Relaxed structures from a DFT study of interstitial H in amorphous In-Ga-Zn oxide (In:Ga:Zn = 2:3:1)

They can include metastable forms and reference structures, such as a clean host or a free molecule. Learned potentials proposed many of the starting structures, and made any amorphous part.

A periodic cell (Ga36HIn24O102Zn12, charge +1), relaxed in r2SCAN:
175
Lattice="13.0269 0 0 0 13.0269 0 0 0 13.0269" pbc="T T T"
O 0.755 0.55 0.084
O 9.501 1.744 0.083
O 6.515 6.379 0.053
Ga 3.822 9.704 0.125
Ga 9.55 8.769 0.22
O 11.253 9.614 0.402
O 3.175 7.98 0.495
O 5.482 10.587 0.489
Ga 9.92 0.061 0.606
O 3.241 0.15 0.703
Ga 1.88 11.932 0.852
O 8.44 12.069 0.945
Ga 4.795 12.279 1.06
In 4.392 3.871 1.17
Zn 6.763 9.249 1.225
In 9.963 3.409 1.344
O 6.029 2.441 1.353
O 2.492 3.069 1.405
O 0.562 6.396 1.389
O 12.029 2.917 1.509
Ga 12.611 4.777 1.451
O 3.325 10.881 1.799
In 12.693 0.915 1.896
Ga 6.568 6.342 1.863
O 9.352 8.183 1.951
O 0.406 11.765 1.976
O 10.846 5.191 2.201
Zn 3.807 7.445 2.199
In 12.351 9.994 2.192
O 10.725 0.36 2.277
O 5.818 7.956 2.364
O 5.92 12.802 2.447
O 8.132 5.638 2.463
Ga 7.542 11.857 2.544
O 8.513 2.63 2.741
O 5.463 4.984 2.735
Ga 6.693 1.485 2.84
Ga 9.735 6.549 2.836
O 2.922 5.923 2.954
O 0.884 8.969 3.037
O 7.446 10.074 3.023
Ga 1.758 3.025 3.061
O 0.545 4.398 3.206
O 1.046 1.348 3.374
In 1.057 6.862 3.39
O 10.717 10.299 3.454
In 2.615 10.239 3.6
Ga 9.12 9.325 3.667
O 8.002 0.083 3.809
In 7.362 4.154 3.764
O 3.596 8.424 3.867
In 9.745 1.261 4.016
Ga 4.039 5.029 4.048
Zn 5.569 9.226 4.029
O 12.174 6.559 4.122
O 6.066 2.549 4.229
O 3.193 3.384 4.251
In 11.893 4.494 4.408
O 9.532 7.628 4.373
O 4.63 10.814 4.64
O 11.263 2.492 4.742
H 9.358 4.096 4.812
O 9.84 4.942 4.803
O 1.505 11.19 4.978
In 1.131 0.192 5.13
Zn 11.187 11.192 5.088
O 3.318 0.487 5.205
Zn 11.451 7.911 5.157
O 7.204 5.426 5.346
O 8.585 2.525 5.516
O 1.633 7.107 5.545
O 8.728 10.139 5.455
O 4.353 5.869 5.643
Ga 3.425 7.709 5.604
Ga 4.635 12.329 5.613
Ga 3.21 2.242 5.705
O 9.919 12.77 5.718
O 5.314 8.274 5.881
O 12.409 12.509 5.925
O 6.202 0.171 6.047
Zn 9.004 6.332 6.01
O 11.976 9.573 6.044
In 7.963 12.092 5.975
O 1.417 2.031 6.192
In 6.652 2.221 6.245
Ga 6.203 6.625 6.295
In 10.293 3.073 6.578
In 0.978 10.011 6.617
O 12.175 4.321 6.662
O 2.947 9.215 6.671
O 10.695 7.15 6.809
O 4.555 2.7 6.896
O 7.736 7.506 6.944
Ga 7.968 9.272 6.947
O 2.02 4.54 7.046
Ga 11.141 0.027 7.127
Ga 4.739 9.732 7.099
O 6.547 10.454 7.113
Ga 0.633 3.336 7.205
Ga 1.5 6.308 7.193
O 4.277 11.628 7.396
O 9.466 4.659 7.72
In 4.057 4.822 7.664
O 11.008 1.662 7.88
O 5.913 5.746 7.919
In 11.048 8.905 7.923
O 1.224 11.679 7.92
O 3.128 6.744 7.991
O 8.132 12.622 8.113
O 7.13 2.766 8.212
In 11.285 5.745 8.229
O 9.149 9.616 8.346
O 0.21 6.688 8.397
O 11.182 11.799 8.53
Zn 6.16 11.889 8.516
Ga 2.913 12.113 8.544
O 12.96 9.44 8.61
O 2.871 0.962 8.676
Ga 4.503 1.913 8.709
O 4.85 8.934 8.818
O 0.398 2.86 8.95
Ga 8.253 4.038 8.954
O 5.613 0.61 9.225
Ga 12.897 11.493 9.194
O 4.146 3.577 9.347
Ga 3.61 7.719 9.473
In 9.218 11.423 9.502
In 7.617 1.154 9.614
Zn 11.197 2.547 9.591
Ga 6.391 6.396 9.565
O 10.802 7.441 9.578
Ga 1.448 1.538 9.688
Ga 0.349 7.959 9.754
O 9.237 2.706 9.934
O 11.512 4.673 10
O 0.327 0.123 10.111
O 7.201 7.959 10.12
O 3.11 11.337 10.126
O 7.661 5.235 10.208
O 2.107 8.508 10.222
O 6.775 10.891 10.184
Zn 9.134 8.317 10.264
Ga 5.93 9.302 10.326
O 4.655 6.388 10.354
O 10.073 10.053 10.879
Ga 1.913 10.272 10.892
O 0.033 10.666 10.9
O 8.585 12.808 10.944
O 1.732 5.391 10.99
In 0.211 3.893 11.06
O 1.894 2.52 11.2
In 3.49 4.28 11.151
O 11.908 2.207 11.331
O 7.102 2.353 11.38
In 11.257 6.278 11.458
O 12.952 7.567 11.489
O 4.686 8.868 11.607
Ga 12.54 0.573 11.745
Ga 8.852 2.786 11.756
Ga 11.487 10.597 11.892
Zn 8.089 5.841 12.118
O 9.54 7.279 12.101
In 7.299 11.577 12.161
O 4.341 2.727 12.343
Zn 4.802 6.986 12.32
O 11.248 12.402 12.439
Ga 5.906 1.783 12.613
O 9.216 4.36 12.618
O 12.358 4.943 12.634
O 5.838 13.008 12.646
In 1.579 6.671 12.662
O 2.186 10.503 12.657
O 7.961 9.585 12.813
Zn 2.511 1.745 12.928
O 3.731 5.418 12.932

A periodic cell (Ga36HIn24O102Zn12, charge +1), relaxed in HSE06:
175
Lattice="13.0269 0 0 0 13.0269 0 0 0 13.0269" pbc="T T T"
O 0.708 0.639 0.146
O 6.627 6.621 0.086
O 9.501 1.786 0.167
Ga 9.473 8.81 0.16
O 3.21 7.779 0.35
O 3.24 12.933 0.256
O 11.182 9.629 0.356
Ga 9.937 0.11 0.682
O 5.095 10.289 0.814
Ga 1.808 11.929 0.88
O 8.514 12.028 0.929
In 4.54 3.677 1.187
Zn 6.682 9.187 1.214
Ga 4.613 12.081 1.154
In 10.027 3.519 1.316
O 6.102 2.216 1.442
O 0.613 6.422 1.403
O 2.639 2.937 1.461
O 12.062 2.999 1.469
Ga 12.615 4.851 1.457
In 12.667 0.989 1.935
Ga 6.553 6.323 1.872
O 9.278 8.248 1.892
O 0.237 11.763 1.86
O 10.866 5.35 2.099
In 12.251 10.006 2.144
Zn 3.823 7.459 2.153
O 3.067 11.412 2.191
O 10.736 0.408 2.332
O 5.792 7.898 2.44
O 8.116 5.671 2.492
Ga 7.511 11.856 2.464
O 5.758 12.588 2.552
O 5.496 4.909 2.722
Ga 9.701 6.622 2.714
Ga 6.408 1.261 3.017
O 8.932 3.009 2.985
O 2.967 5.954 2.961
O 0.764 8.958 3.01
O 7.422 10.09 2.985
Ga 1.805 3.009 3.057
O 0.589 4.375 3.174
O 1.045 1.355 3.387
In 1.102 6.856 3.397
O 10.688 10.306 3.456
O 7.951 0.232 3.579
In 2.403 10.194 3.613
Ga 9.088 9.352 3.653
In 7.363 4.113 3.759
O 3.532 8.495 3.817
In 9.737 1.307 4.039
Ga 4.06 5.018 4.037
Zn 5.539 9.238 4.007
H 9.639 4.197 4.183
O 12.296 6.486 4.201
O 6.053 2.541 4.277
O 3.199 3.388 4.28
O 9.589 7.636 4.29
In 12.047 4.446 4.51
O 11.337 2.451 4.801
O 9.972 4.81 4.87
O 4.716 10.691 5.025
In 1.122 0.225 5.15
Zn 11.483 7.881 5.106
O 1.488 11.224 5.057
Zn 11.204 11.194 5.094
O 3.323 0.516 5.216
O 7.257 5.391 5.326
O 8.67 10.13 5.418
O 1.709 7.037 5.519
O 8.56 2.259 5.638
O 4.387 5.831 5.636
Ga 3.443 7.722 5.575
Ga 3.211 2.267 5.747
Ga 4.603 12.361 5.688
O 9.893 12.712 5.672
O 5.307 8.222 5.832
O 6.219 0.17 5.947
Zn 9.018 6.337 5.886
O 12.393 12.559 5.932
O 12.008 9.558 6.016
In 7.951 12.071 6.032
O 1.429 2.041 6.23
Ga 6.21 6.585 6.248
In 6.64 2.202 6.312
In 10.198 3.164 6.482
O 12.229 4.342 6.702
O 2.909 9.205 6.655
In 0.979 10.052 6.682
O 10.694 7.123 6.755
O 4.555 2.687 6.946
O 7.745 7.503 6.851
Ga 7.958 9.261 6.928
Ga 4.737 9.819 6.918
Ga 11.103 0.13 7.076
O 2.051 4.53 7.115
O 6.588 10.477 7.145
Ga 1.538 6.305 7.186
Ga 0.65 3.336 7.262
O 4.276 11.696 7.487
In 4.071 4.853 7.735
O 10.944 1.759 7.832
O 9.482 4.67 7.763
In 11.058 8.871 7.843
O 5.946 5.723 7.882
O 3.136 6.76 8.013
O 1.236 11.699 7.992
O 8.121 12.66 8.102
In 11.304 5.75 8.194
O 7.129 2.799 8.254
O 0.22 6.742 8.346
O 9.198 9.649 8.277
Zn 6.144 11.898 8.542
O 11.182 11.917 8.515
O 12.911 9.494 8.601
O 4.834 9.028 8.709
Ga 2.916 12.114 8.653
O 2.872 0.965 8.766
Ga 4.491 1.921 8.755
O 0.405 2.862 8.995
Ga 8.267 4.059 8.984
O 5.635 0.638 9.235
Ga 12.866 11.569 9.211
O 4.151 3.583 9.398
Ga 3.641 7.815 9.442
In 9.258 11.462 9.415
Ga 6.409 6.417 9.508
O 10.805 7.466 9.521
In 7.63 1.181 9.608
Zn 11.161 2.579 9.573
Ga 1.441 1.548 9.745
Ga 0.361 8.014 9.688
O 9.201 2.735 10.004
O 11.546 4.727 9.989
O 7.235 8 9.973
O 0.309 0.155 10.179
O 7.638 5.257 10.219
Zn 9.153 8.36 10.191
O 2.097 8.567 10.2
Ga 5.964 9.327 10.175
O 6.801 10.916 10.171
O 4.693 6.453 10.272
O 3.029 11.374 10.259
O 9.992 10.125 10.891
O 12.996 10.703 10.912
O 8.649 12.832 10.874
Ga 1.817 10.301 10.976
In 0.202 3.918 11.088
O 1.805 5.331 11.138
O 11.89 2.262 11.323
O 1.881 2.533 11.251
In 3.507 4.118 11.252
In 11.247 6.328 11.398
O 12.934 7.61 11.413
O 4.719 8.831 11.439
O 7.09 2.18 11.482
Ga 12.513 0.642 11.794
Ga 8.794 2.758 11.822
Ga 11.416 10.671 11.894
O 9.538 7.327 12.041
Zn 8.091 5.884 12.105
In 7.474 11.582 12.089
Zn 4.883 6.865 12.227
O 4.382 2.483 12.385
O 11.221 12.463 12.459
O 9.137 4.362 12.63
O 12.376 5.06 12.618
In 1.442 6.731 12.61
Ga 5.91 1.509 12.684
O 7.86 9.613 12.798
O 2.124 10.328 12.783
O 5.918 12.731 12.827
Zn 2.534 1.652 12.941
O 4.141 5.186 12.896
Ga 3.782 9.487 12.883

A periodic cell (Ga36HIn24O102Zn12, charge -1), relaxed in r2SCAN:
175
Lattice="13.0269 0 0 0 13.0269 0 0 0 13.0269" pbc="T T T"
O 0.816 0.566 0.057
O 6.22 5.818 0.116
Ga 3.881 9.715 0.228
Ga 9.578 8.731 0.291
O 11.272 9.666 0.344
Ga 9.97 0.077 0.54
O 3.159 8.016 0.573
O 5.571 10.624 0.565
O 3.299 0.198 0.731
Ga 1.935 11.969 0.837
O 8.449 12.176 0.891
In 4.54 4.098 1.03
H 7.599 7.622 1.002
Ga 4.875 12.341 1.07
O 6.071 2.558 1.194
Zn 6.852 9.185 1.192
In 10.003 3.369 1.285
O 12.085 2.889 1.401
O 2.644 3.154 1.403
Ga 12.63 4.755 1.424
O 0.552 6.381 1.374
O 3.362 10.912 1.814
In 12.754 0.924 1.874
Ga 6.678 6.416 1.874
O 9.826 8.219 2.026
O 0.458 11.762 1.966
O 10.79 0.346 2.203
O 10.867 5.1 2.209
In 12.296 10.011 2.166
Zn 3.794 7.367 2.255
O 6.052 12.956 2.404
O 5.691 7.961 2.473
Ga 7.61 11.877 2.511
O 8.215 5.647 2.569
Ga 6.717 1.707 2.687
O 8.578 2.502 2.676
O 5.425 5.101 2.69
Ga 9.855 6.557 2.908
O 7.604 10.068 2.868
Ga 1.834 3.095 3.019
O 2.856 5.894 3.038
O 0.816 8.971 3.009
O 0.516 4.38 3.195
O 1.131 1.385 3.318
In 1.013 6.868 3.388
In 2.54 10.218 3.549
O 10.762 10.386 3.515
Ga 9.182 9.368 3.68
O 3.429 8.392 3.925
O 8.172 12.895 3.893
In 9.803 1.153 3.997
In 7.904 4.114 4.025
Ga 4.123 5.015 4.018
O 12.055 6.608 4.009
Zn 5.426 9.142 4.031
O 6.202 2.709 4.146
O 3.22 3.389 4.268
In 11.796 4.497 4.321
O 9.485 7.665 4.421
O 4.616 10.803 4.56
O 11.285 2.443 4.662
O 9.786 4.849 4.872
O 1.51 11.176 4.982
In 1.156 0.193 5.057
O 3.326 0.472 5.19
Zn 11.433 7.92 5.178
Zn 11.236 11.214 5.171
O 8.684 10.153 5.442
O 8.549 2.312 5.511
O 7.142 5.359 5.459
O 4.302 5.867 5.649
O 1.509 7.13 5.591
Ga 3.34 7.671 5.649
Ga 4.633 12.284 5.582
Ga 3.179 2.229 5.689
O 10.003 12.737 5.782
O 5.246 8.254 5.913
In 8.003 12.127 5.93
O 6.183 0.151 6.008
Zn 8.994 6.317 6.002
O 12.489 12.546 5.967
O 11.973 9.57 6.094
O 1.398 2.008 6.178
In 6.59 2.21 6.168
Ga 6.185 6.632 6.32
In 10.182 3.216 6.39
O 12.162 4.374 6.607
In 0.973 9.998 6.628
O 2.917 9.183 6.739
O 10.694 7.158 6.821
O 4.538 2.688 6.861
O 7.723 7.515 6.946
Ga 7.952 9.281 6.921
O 1.969 4.523 7.028
Ga 11.216 0.154 7.122
Ga 0.565 3.321 7.145
Ga 4.716 9.694 7.149
O 6.504 10.415 7.143
Ga 1.41 6.269 7.209
O 4.258 11.603 7.363
In 4.021 4.814 7.6
O 11.019 1.834 7.744
O 9.403 4.69 7.726
O 1.251 11.639 7.945
O 5.839 5.793 7.953
O 3.057 6.717 7.986
In 11.025 8.87 7.988
O 8.115 12.616 8.078
O 7.069 2.772 8.165
In 11.235 5.727 8.222
O 9.143 9.659 8.299
O 0.151 6.7 8.428
Zn 6.168 11.863 8.503
Ga 2.933 12.115 8.54
O 11.233 11.949 8.556
O 2.895 0.962 8.666
Ga 4.529 1.923 8.676
O 12.929 9.439 8.659
O 0.412 2.872 8.912
Ga 8.19 4.04 8.93
O 4.817 8.901 8.875
O 5.609 0.596 9.198
Ga 12.92 11.507 9.205
O 4.111 3.582 9.293
In 9.276 11.456 9.44
In 7.62 1.151 9.546
Zn 11.172 2.57 9.513
Ga 3.569 7.669 9.459
Ga 6.355 6.391 9.6
O 10.69 7.39 9.597
Ga 1.478 1.579 9.663
Ga 0.353 7.957 9.787
O 9.215 2.709 9.878
O 11.463 4.656 9.983
O 0.413 0.134 10.105
O 3.193 11.293 10.093
O 7.605 5.206 10.228
O 7.173 7.947 10.175
O 6.729 10.892 10.197
O 2.114 8.49 10.271
O 4.612 6.383 10.384
Zn 9.096 8.344 10.356
Ga 5.905 9.299 10.372
O 10.211 10.05 10.707
O 1.638 5.436 10.859
Ga 1.975 10.284 10.902
O 0.109 10.702 10.914
O 8.601 12.811 10.88
In 0.174 3.904 11.014
In 3.399 4.326 11.066
O 11.912 2.194 11.248
O 1.883 2.552 11.197
O 7.103 2.344 11.301
In 11.189 6.26 11.453
O 12.894 7.574 11.501
Ga 12.597 0.595 11.714
Ga 8.839 2.801 11.7
O 4.773 8.847 11.744
Ga 11.518 10.608 11.838
O 9.473 7.245 12.147
In 7.326 11.612 12.139
Zn 7.958 5.793 12.213
O 4.347 2.829 12.257
Zn 4.755 6.957 12.38
O 11.289 12.422 12.37
Ga 5.871 1.823 12.515
O 5.828 0.014 12.588
O 9.211 4.362 12.589
O 12.335 4.945 12.608
In 1.561 6.663 12.639
O 8.117 9.686 12.737
O 2.285 10.551 12.651
O 3.474 5.488 12.845
Zn 2.582 1.828 12.961
O 9.55 1.753 13.015

A periodic cell (Ga36HIn24O102Zn12, charge -1), relaxed in HSE06:
175
Lattice="13.0269 0 0 0 13.0269 0 0 0 13.0269" pbc="T T T"
O 0.812 0.582 0.074
O 6.231 5.837 0.117
Ga 3.865 9.7 0.239
Ga 9.571 8.734 0.283
O 11.268 9.671 0.339
Ga 9.985 0.087 0.549
O 3.155 7.991 0.566
O 5.536 10.619 0.592
O 3.307 0.159 0.729
Ga 1.942 11.936 0.859
O 8.464 12.184 0.876
In 4.526 4.079 1.027
H 7.61 7.623 1.015
Ga 4.901 12.346 1.052
O 6.063 2.561 1.183
Zn 6.851 9.198 1.204
In 9.992 3.371 1.285
O 12.058 2.888 1.4
O 2.656 3.128 1.42
Ga 12.605 4.754 1.427
O 0.556 6.357 1.37
O 3.31 10.869 1.829
In 12.751 0.932 1.876
Ga 6.659 6.414 1.879
O 0.435 11.759 1.941
O 9.825 8.217 2.012
O 10.796 0.357 2.21
O 10.847 5.107 2.219
In 12.295 10.012 2.152
Zn 3.79 7.364 2.263
O 6.078 12.974 2.386
O 5.687 7.96 2.483
Ga 7.633 11.895 2.499
O 8.187 5.644 2.587
Ga 6.718 1.731 2.68
O 8.575 2.514 2.678
O 5.375 5.111 2.669
Ga 9.815 6.56 2.881
O 7.64 10.091 2.85
Ga 1.826 3.085 3.023
O 0.797 8.964 3.002
O 2.831 5.906 3.056
O 0.494 4.348 3.18
O 1.119 1.375 3.322
In 1.007 6.872 3.381
O 10.784 10.371 3.518
In 2.518 10.2 3.566
Ga 9.194 9.379 3.676
O 3.418 8.39 3.936
O 8.195 12.895 3.889
In 9.801 1.168 3.998
Ga 4.099 5.018 4.019
O 12.097 6.583 4.041
Zn 5.394 9.133 4.046
In 7.921 4.113 4.051
O 6.22 2.716 4.153
O 3.212 3.387 4.27
In 11.795 4.5 4.327
O 9.509 7.671 4.401
O 4.605 10.807 4.561
O 11.265 2.458 4.663
O 9.79 4.847 4.885
O 1.498 11.177 4.982
In 1.171 0.197 5.061
O 3.331 0.473 5.207
Zn 11.443 7.911 5.175
Zn 11.263 11.216 5.169
O 7.154 5.403 5.432
O 8.663 10.157 5.435
O 8.549 2.325 5.513
O 1.52 7.117 5.599
Ga 4.635 12.277 5.589
Ga 3.186 2.232 5.691
O 4.3 5.858 5.651
Ga 3.335 7.665 5.659
O 10.013 12.734 5.777
O 5.23 8.247 5.927
In 8.02 12.13 5.918
O 6.196 0.139 5.986
Zn 8.995 6.342 5.983
O 12.496 12.576 5.953
O 11.994 9.568 6.098
O 1.408 2.013 6.177
In 6.596 2.186 6.168
Ga 6.188 6.639 6.322
In 10.182 3.224 6.391
O 12.171 4.368 6.61
In 0.979 10.01 6.636
O 2.908 9.186 6.741
O 10.701 7.157 6.824
O 4.545 2.686 6.863
O 7.722 7.534 6.936
Ga 7.951 9.296 6.926
Ga 11.223 0.168 7.109
Ga 0.573 3.321 7.149
O 1.978 4.52 7.052
Ga 1.417 6.264 7.213
Ga 4.708 9.691 7.161
O 6.492 10.405 7.155
O 4.251 11.603 7.367
In 4.025 4.821 7.605
O 11.003 1.838 7.737
O 9.429 4.679 7.743
O 5.837 5.798 7.948
O 3.06 6.714 7.99
In 11.035 8.862 7.974
O 1.248 11.638 7.95
O 7.102 2.768 8.147
O 8.117 12.608 8.065
In 11.247 5.729 8.218
O 9.17 9.677 8.277
O 0.158 6.702 8.427
Zn 6.179 11.855 8.515
Ga 2.929 12.12 8.542
O 11.246 11.974 8.55
O 2.889 0.965 8.682
Ga 4.516 1.926 8.674
O 12.919 9.441 8.658
O 0.406 2.861 8.908
Ga 8.205 4.037 8.934
O 4.807 8.911 8.888
O 5.62 0.613 9.169
Ga 12.92 11.513 9.209
O 4.109 3.586 9.294
In 9.304 11.472 9.411
In 7.622 1.154 9.529
Zn 11.17 2.581 9.508
Ga 3.569 7.671 9.457
Ga 6.355 6.394 9.595
O 10.709 7.403 9.591
Ga 1.467 1.579 9.671
Ga 0.356 7.964 9.78
O 9.214 2.709 9.892
O 11.477 4.676 9.983
O 0.418 0.129 10.12
O 3.167 11.307 10.095
O 7.601 5.206 10.216
O 7.174 7.952 10.158
O 2.113 8.501 10.25
O 6.705 10.89 10.216
Zn 9.105 8.352 10.35
O 4.616 6.393 10.375
Ga 5.9 9.292 10.385
O 10.198 10.077 10.709
O 8.598 12.807 10.84
O 1.631 5.408 10.898
Ga 1.969 10.283 10.903
O 0.1 10.697 10.909
In 0.158 3.902 11.033
In 3.381 4.293 11.071
O 11.924 2.19 11.236
O 1.871 2.551 11.201
O 7.102 2.324 11.294
In 11.216 6.286 11.442
O 12.921 7.563 11.495
Ga 12.607 0.6 11.724
Ga 8.827 2.789 11.708
O 4.78 8.842 11.761
Ga 11.511 10.621 11.838
O 9.493 7.251 12.134
In 7.357 11.618 12.12
Zn 7.963 5.794 12.208
O 4.338 2.806 12.256
Zn 4.757 6.942 12.37
O 11.296 12.431 12.375
Ga 5.871 1.817 12.508
O 5.856 0.008 12.583
O 9.17 4.339 12.614
O 12.298 4.942 12.611
O 2.284 10.541 12.647
In 1.571 6.644 12.652
O 8.114 9.698 12.739
O 3.486 5.46 12.834
Zn 2.579 1.804 12.974
O 9.555 1.753 13.017

A periodic cell (Ga36HIn24O102Zn12, charge -1), relaxed in r2SCAN:
175
Lattice="13.0269 0 0 0 13.0269 0 0 0 13.0269" pbc="T T T"
O 9.568 1.788 0.002
O 0.688 0.51 0.055
O 6.538 6.386 0.109
Ga 9.531 8.797 0.208
Ga 3.834 9.689 0.18
O 11.243 9.632 0.419
O 5.473 10.633 0.519
Ga 9.853 0.086 0.576
O 3.226 7.963 0.566
O 3.159 0.15 0.696
Ga 1.841 11.893 0.85
O 8.302 12.208 0.955
Ga 4.733 12.31 1.085
O 6.68 2.402 1.24
In 10.106 3.491 1.228
O 2.067 3.195 1.299
In 4.09 3.889 1.296
Zn 6.788 9.284 1.275
Ga 12.737 4.746 1.436
O 0.649 6.366 1.38
O 12.112 2.92 1.485
H 7.621 2.355 1.586
O 3.306 10.891 1.813
In 12.683 0.905 1.884
Ga 6.613 6.272 1.945
O 9.318 8.232 1.939
O 0.388 11.743 1.987
O 10.736 0.298 2.207
O 10.919 5.257 2.154
Zn 3.876 7.319 2.244
In 12.328 9.977 2.235
O 5.872 7.946 2.394
O 8.207 5.594 2.477
O 5.723 12.968 2.531
Ga 7.387 12.057 2.58
Ga 5.417 1.925 2.693
O 8.834 2.688 2.657
O 5.394 5.054 2.666
Ga 9.753 6.595 2.808
O 2.919 5.844 3.029
O 0.882 8.942 3.033
O 7.393 10.181 3.009
Ga 1.672 3.042 3.091
O 0.493 4.436 3.287
O 1.047 1.322 3.365
In 1.056 6.818 3.416
O 10.726 10.277 3.521
In 2.611 10.183 3.6
Ga 9.058 9.397 3.67
In 9.735 1.206 3.946
O 3.591 8.372 3.87
In 7.897 4.034 3.995
Zn 5.58 9.207 4.026
O 8.2 12.828 3.961
Ga 4.144 4.948 4.075
O 12.128 6.63 4.07
O 6.065 2.799 4.229
O 3.105 3.377 4.301
In 11.734 4.537 4.318
O 9.496 7.672 4.346
O 4.598 10.776 4.643
O 11.273 2.435 4.681
O 9.76 4.836 4.883
O 1.522 11.163 4.98
In 1.114 0.164 5.111
Zn 11.405 7.953 5.136
O 3.303 0.483 5.221
Zn 11.157 11.197 5.17
O 7.163 5.499 5.264
O 8.499 2.333 5.494
O 8.702 10.109 5.489
O 1.614 7.08 5.565
Ga 3.415 7.66 5.603
Ga 4.603 12.291 5.619
O 4.329 5.831 5.68
Ga 3.121 2.234 5.75
O 9.995 12.726 5.814
Zn 8.989 6.342 5.925
O 5.296 8.245 5.899
In 8.003 12.103 5.96
O 12.479 12.459 6.034
O 6.165 0.125 6.057
O 11.978 9.574 6.08
O 1.348 1.982 6.229
In 6.554 2.178 6.183
Ga 6.206 6.608 6.313
In 10.175 3.186 6.386
O 12.15 4.373 6.631
In 0.974 10.012 6.632
O 2.929 9.166 6.686
O 10.669 7.166 6.792
O 4.495 2.676 6.914
O 7.739 7.485 6.989
Ga 7.952 9.254 6.975
O 1.986 4.495 7.069
Ga 4.718 9.686 7.125
Ga 11.195 0.12 7.157
Ga 0.542 3.327 7.178
Ga 1.468 6.264 7.202
O 6.513 10.405 7.157
O 4.248 11.588 7.406
O 9.419 4.662 7.73
In 4.032 4.795 7.674
O 11.035 1.817 7.753
O 5.888 5.732 7.939
In 11.033 8.875 7.934
O 3.087 6.693 8.038
O 1.254 11.617 7.987
O 8.114 12.594 8.12
O 7.069 2.752 8.169
In 11.244 5.731 8.19
O 0.174 6.702 8.387
O 9.148 9.628 8.366
Zn 6.162 11.86 8.507
O 11.187 11.912 8.605
Ga 2.932 12.09 8.595
O 2.878 0.939 8.699
Ga 4.51 1.897 8.716
O 12.917 9.443 8.659
Ga 8.197 4.022 8.921
O 4.814 8.894 8.854
O 0.421 2.87 8.952
O 5.601 0.577 9.232
Ga 12.889 11.487 9.22
O 4.171 3.557 9.377
Zn 11.192 2.606 9.503
Ga 3.585 7.668 9.506
In 9.233 11.435 9.521
In 7.611 1.145 9.566
Ga 6.378 6.387 9.579
O 10.768 7.411 9.58
Ga 1.452 1.541 9.69
Ga 0.323 7.94 9.768
O 9.226 2.688 9.867
O 11.518 4.676 9.973
O 0.344 0.124 10.118
O 7.186 7.953 10.138
O 7.635 5.211 10.211
O 2.09 8.485 10.247
O 6.725 10.886 10.209
O 3.134 11.318 10.181
Zn 9.122 8.314 10.264
O 4.657 6.372 10.405
Ga 5.902 9.289 10.352
O 1.751 5.38 10.945
O 10.085 10.04 10.88
Ga 1.915 10.252 10.917
O 0.043 10.678 10.937
O 8.537 12.806 10.945
In 0.221 3.899 11.031
O 1.926 2.516 11.206
In 3.505 4.249 11.183
O 11.9 2.22 11.258
O 7.115 2.376 11.308
In 11.223 6.239 11.463
O 12.937 7.526 11.497
Ga 12.481 0.58 11.712
Ga 8.876 2.806 11.688
O 4.689 8.857 11.658
Ga 11.482 10.604 11.906
Zn 8.066 5.849 12.132
O 9.528 7.296 12.106
In 7.223 11.607 12.178
Zn 4.826 6.967 12.389
O 11.18 12.411 12.385
O 4.397 2.768 12.487
O 9.299 4.404 12.497
Ga 5.979 1.826 12.596
O 12.362 4.918 12.627
In 1.628 6.653 12.643
O 5.761 0.032 12.657
O 2.175 10.447 12.687
O 7.952 9.636 12.821
O 3.637 5.427 12.942
Zn 2.397 1.75 12.977
